Relaxed structures from a DFT study of atomic O adsorbed on W(110), with half a layer of O in threefold hollows (2×1)

They can include metastable forms and reference structures, such as a clean host or a free molecule. Learned potentials proposed many of the starting structures, and made any amorphous part.

A slab (O9W64), relaxed in rev-vdW-DF2 with the first 32 atoms held:
73
Lattice="10.9873 0 0 -3.6624 10.3589 0 0 0 25.0825" pbc="T T F"
W 0.916 1.295 5.017
W 3.662 1.295 5.017
W 6.409 1.295 5.017
W 9.156 1.295 5.017
W 0 3.885 5.017
W 2.747 3.885 5.017
W 5.494 3.885 5.017
W 8.24 3.885 5.017
W -0.916 6.474 5.017
W 1.831 6.474 5.017
W 4.578 6.474 5.017
W 7.325 6.474 5.017
W -1.831 9.064 5.017
W 0.916 9.064 5.017
W 3.662 9.064 5.017
W 6.409 9.064 5.017
W 0 0 7.259
W 2.747 0 7.259
W 5.494 0 7.259
W 8.24 0 7.259
W -0.916 2.59 7.259
W 1.831 2.59 7.259
W 4.578 2.59 7.259
W 7.325 2.59 7.259
W -1.831 5.179 7.259
W 0.916 5.179 7.259
W 3.662 5.179 7.259
W 6.409 5.179 7.259
W -2.747 7.77 7.259
W 0 7.77 7.259
W 2.747 7.77 7.259
W 5.494 7.77 7.259
W 0.905 1.303 9.533
W 3.641 1.308 9.485
W 6.394 1.305 9.53
W 9.14 1.31 9.493
W -0.007 3.892 9.523
W 2.732 3.896 9.486
W 5.479 3.892 9.513
W 8.218 3.89 9.489
W -0.931 6.489 9.54
W 1.813 6.486 9.486
W 4.566 6.479 9.524
W 7.309 6.487 9.514
W -1.849 9.08 9.528
W 0.892 9.082 9.491
W 3.648 9.079 9.525
W 6.39 9.079 9.487
W 8.238 0.007 11.749
W 5.378 0.101 11.706
W 10.886 0.056 11.709
W 1.851 2.566 11.743
W 7.329 2.586 11.748
W 4.481 2.699 11.686
W 9.98 2.703 11.708
W 0.934 5.158 11.734
W 9.099 5.203 11.712
W 3.581 5.285 11.696
W -0.006 7.74 11.743
W 5.431 7.8 11.718
W 2.619 7.867 11.699
W -0.919 10.324 11.744
W 6.409 5.189 11.774
W 8.067 7.861 11.754
O 1.317 0.912 12.89
O 6.817 0.929 12.898
O 0.458 3.492 12.906
O 5.937 3.505 12.912
O -0.436 6.087 12.901
O 4.996 6.157 12.904
O -1.373 8.694 12.913
O 4.043 8.72 12.9
O 7.839 6.161 12.95

A slab (O9W64), relaxed in vdW-DF2 with the first 32 atoms held:
73
Lattice="11.2424 0 0 -3.7475 10.5994 0 0 0 25.665" pbc="T T F"
W 0.937 1.325 5.133
W 3.747 1.325 5.133
W 6.558 1.325 5.133
W 9.369 1.325 5.133
W 0 3.975 5.133
W 2.811 3.975 5.133
W 5.622 3.975 5.133
W 8.431 3.975 5.133
W -0.937 6.625 5.133
W 1.873 6.625 5.133
W 4.684 6.625 5.133
W 7.495 6.625 5.133
W -1.874 9.274 5.133
W 0.937 9.274 5.133
W 3.747 9.274 5.133
W 6.558 9.274 5.133
W 0 0 7.428
W 2.811 0 7.428
W 5.622 0 7.428
W 8.431 0 7.428
W -0.937 2.65 7.428
W 1.873 2.65 7.428
W 4.684 2.65 7.428
W 7.495 2.65 7.428
W -1.874 5.299 7.428
W 0.937 5.299 7.428
W 3.747 5.299 7.428
W 6.558 5.299 7.428
W -2.811 7.95 7.428
W 0 7.95 7.428
W 2.811 7.95 7.428
W 5.622 7.95 7.428
W 3.726 1.338 9.706
W 9.354 1.341 9.718
W -0.006 3.983 9.748
W 2.795 3.987 9.706
W 5.608 3.982 9.738
W 8.408 3.978 9.709
W 1.855 6.637 9.708
W 4.675 6.629 9.748
W 7.479 6.637 9.74
W 0.912 9.294 9.713
W 3.734 9.29 9.749
W 6.538 9.29 9.707
W 0.928 1.332 9.759
W 6.545 1.335 9.755
W -0.95 6.638 9.767
W -1.889 9.291 9.755
W 8.449 0 12.028
W 11.134 0.047 11.988
W 5.495 0.106 11.98
W 1.914 2.617 12.022
W 7.516 2.639 12.027
W 4.575 2.764 11.955
W 10.202 2.777 11.985
W 0.978 5.27 12.011
W 9.308 5.307 11.985
W 3.659 5.407 11.97
W 0.013 7.911 12.022
W 2.666 8.049 11.972
W 5.566 7.978 11.992
W 8.229 8.056 12.028
W -0.919 10.555 12.024
W 6.573 5.297 12.054
O 1.344 0.921 13.169
O 6.977 0.939 13.178
O 0.478 3.559 13.189
O 6.078 3.575 13.192
O -0.436 6.218 13.177
O 5.112 6.293 13.183
O 8.036 6.305 13.236
O -1.394 8.887 13.191
O 4.136 8.911 13.181

A slab (O9W64), relaxed in RPBE with the first 32 atoms held:
73
Lattice="11.0749 0 0 -3.6916 10.4415 0 0 0 25.2825" pbc="T T F"
W 0.923 1.306 5.056
W 3.691 1.306 5.056
W 6.46 1.306 5.056
W 9.229 1.306 5.056
W 0 3.916 5.056
W 2.769 3.916 5.056
W 5.538 3.916 5.056
W 8.306 3.916 5.056
W -0.923 6.526 5.056
W 1.846 6.526 5.056
W 4.615 6.526 5.056
W 7.383 6.526 5.056
W -1.846 9.136 5.056
W 0.923 9.136 5.056
W 3.691 9.136 5.056
W 6.46 9.136 5.056
W 0 0 7.317
W 2.769 0 7.317
W 5.538 0 7.317
W 8.306 0 7.317
W -0.923 2.61 7.317
W 1.846 2.61 7.317
W 4.615 2.61 7.317
W 7.384 2.61 7.317
W -1.846 5.22 7.317
W 0.923 5.22 7.317
W 3.691 5.22 7.317
W 6.46 5.22 7.317
W -2.769 7.831 7.317
W 0 7.831 7.317
W 2.769 7.831 7.317
W 5.538 7.831 7.317
W 0.913 1.313 9.61
W 3.67 1.319 9.563
W 6.446 1.316 9.607
W 9.213 1.321 9.571
W -0.007 3.923 9.6
W 2.753 3.927 9.563
W 5.522 3.923 9.591
W 8.283 3.921 9.568
W -0.937 6.541 9.619
W 1.827 6.538 9.563
W 4.603 6.532 9.601
W 7.367 6.538 9.592
W -1.862 9.152 9.606
W 0.898 9.155 9.569
W 3.678 9.151 9.601
W 6.441 9.151 9.565
W 8.306 0.002 11.843
W 5.424 0.103 11.794
W 10.977 0.052 11.798
W 1.866 2.582 11.838
W 7.388 2.602 11.842
W 4.519 2.722 11.774
W 10.06 2.726 11.796
W 0.942 5.196 11.828
W 9.171 5.245 11.807
W 3.613 5.328 11.785
W -0.002 7.799 11.839
W 2.644 7.928 11.786
W 5.476 7.859 11.813
W 8.134 7.92 11.843
W -0.924 10.402 11.839
W 6.461 5.226 11.87
O 1.332 0.909 12.995
O 6.877 0.926 13.003
O 0.466 3.51 13.012
O 5.992 3.523 13.019
O -0.428 6.131 13.008
O 5.039 6.198 13.009
O -1.374 8.757 13.019
O 4.081 8.779 13.005
O 7.907 6.202 13.058
